Relaxed structures: amorphous SiO2/HfO2 with an oxide layer of 75% Na and 25% B

Each slab has the added oxide between SiO2 below and HfO2 above. Learned potentials melted, quenched and relaxed it. DFT then relaxed only its middle, for up to 12 steps.

A slab (B2Hf24Na6O102Si24), relaxed in r2SCAN:
158
Lattice="10.5 0 0 0 10.5 0 0 0 29" pbc="T T F"
O 0.847 8.879 5.476
O 0.932 1.259 5.692
O 0.265 6.257 5.803
O 2.784 7.264 5.819
Si 1.23 7.497 6.247
Si 0.783 10.255 6.328
O 1.045 3.868 6.397
O 5.348 8.243 6.429
O 8.918 4.305 6.466
O 4.71 5.647 6.557
Si 10.377 4.962 6.71
Si 4.135 7.156 6.676
Si 1.398 2.364 6.821
O 9.794 10.191 6.924
O 8.168 1.87 7.047
O 2.973 2.084 7.123
O 4.761 0.127 7.213
O 6.418 3.913 7.244
O 2.071 10.156 7.346
Si 7.937 3.423 7.42
O 7.31 9.97 7.429
Si 5.804 9.42 7.497
Si 8.584 0.428 7.671
Si 3.33 0.616 7.752
Si 5.347 4.935 7.872
O 1.03 7.616 7.876
O 0.608 2.029 8.202
O 3.703 7.353 8.235
O 10.328 5.417 8.273
O 4.253 4.157 8.781
O 5.888 6.121 8.894
O 8.192 3.64 8.994
Si 0.256 6.779 9.041
O 5.713 8.797 9.001
O 9.165 0.664 9.193
Si 4.938 7.411 9.291
O 3.46 0.611 9.36
Si 10.444 1.608 9.6
O 9.457 7.192 10
O 1.452 6.572 10.123
O 2.486 2.881 10.341
Si 3.885 3.76 10.296
O 1.021 0.747 10.448
Si 2.563 1.244 10.544
O 10.07 2.87 10.54
Si 8.535 3.477 10.553
O 4.592 7.458 10.849
Na 9.749 9.488 10.948
O 4.935 2.721 10.95
O 8.563 4.937 11.218
O 3.759 5.046 11.189
O 7.63 2.412 11.289
Si 9.173 6.405 11.476
Si 1.365 7.221 11.659
O 1.089 8.751 11.721
O 3.303 0.907 11.948
Na 1.083 4.084 12.146
Si 4.157 6.374 12.06
O 8.295 10.367 12.127
Si 4.702 1.758 12.239
O 0.118 6.229 12.201
O 5.935 0.767 12.373
Si 7.558 1.201 12.434
O 2.683 6.9 12.541
O 8.215 7.256 12.451
Na 6.396 8.852 12.46
O 5.232 6.329 13.167
Na 2.445 9.323 13.433
O 4.549 2.594 13.606
O 2.55 4.015 13.678
O 7.932 1.965 13.803
Si 8.357 7.42 14.122
B 3.691 3.696 14.185
O 9.711 8.239 14.402
O 7.037 8.179 14.656
O 8.502 5.926 14.78
O 5.464 0.173 15.227
Na 5.685 5.856 15.298
O 9.775 3.661 15.416
O 4.268 3.972 15.404
O 1.63 9.74 15.489
Hf 4.856 1.959 15.738
Hf 8.608 2.01 15.66
O 2.825 1.635 15.84
O 8.466 10.456 15.767
Si 9.505 5.2 15.868
Hf 10.151 9.418 15.896
Na 1.85 4.051 15.978
O 0.4 5.996 16.109
Hf 6.492 9.345 16.306
O 6.808 2.441 16.359
Si 1.946 0.478 16.517
O 0.349 0.872 16.822
O 4.808 8.73 17.167
O 8.822 5.19 17.341
O 7.232 7.672 17.338
O 9.836 8.356 17.485
O 4.903 1.755 17.734
O 5.65 5.808 17.728
O 8.748 1.981 17.754
O 2.654 0.041 17.915
Hf 0.717 6.633 18.027
O 2.255 5.296 18.14
B 6.6 6.717 18.107
O 1.965 8.024 18.256
O 7.225 10.136 18.253
Hf 6.847 1.747 18.375
O 1.662 2.332 18.686
Hf 3.698 8.821 18.757
Hf 10.342 1.655 18.892
Hf 4.002 5.274 18.957
Hf 8.501 8.6 19.023
Hf 3.423 1.651 19.146
Hf 8.322 4.849 19.237
O 6.99 3.446 19.301
O 7.224 6.703 19.358
O 9.847 6.816 19.545
O 4.321 3.427 19.607
O 9.836 3.516 19.624
O 4.386 7.078 19.631
O 9.784 10.308 19.557
O 4.513 10.469 19.664
O 3.29 1.68 21.238
O 8.538 1.678 21.235
O 3.285 5.171 21.24
O 8.535 5.171 21.242
O 3.289 8.671 21.241
O 8.537 8.668 21.24
O 0.563 1.674 21.435
O 5.814 1.673 21.43
O 0.561 5.173 21.444
O 5.812 5.172 21.437
O 0.563 8.671 21.438
O 5.813 8.672 21.435
Hf 4.697 3.422 21.723
Hf 9.948 3.422 21.727
Hf 4.698 6.92 21.724
Hf 9.948 6.922 21.73
Hf 4.701 10.423 21.724
Hf 9.951 10.423 21.722
Hf 2.035 1.673 22.822
Hf 7.285 1.673 22.819
Hf 2.034 5.171 22.827
Hf 7.283 5.171 22.825
Hf 2.034 8.671 22.825
Hf 7.283 8.671 22.823
O 3.326 3.422 23.197
O 6.136 3.421 23.248
O 8.577 3.421 23.199
O 3.325 6.921 23.195
O 8.575 6.922 23.2
O 0.888 10.423 23.248
O 3.328 10.425 23.194
O 6.138 10.424 23.248
O 8.577 10.425 23.189
O 0.885 3.421 23.254
O 0.885 6.924 23.258
O 6.135 6.923 23.251
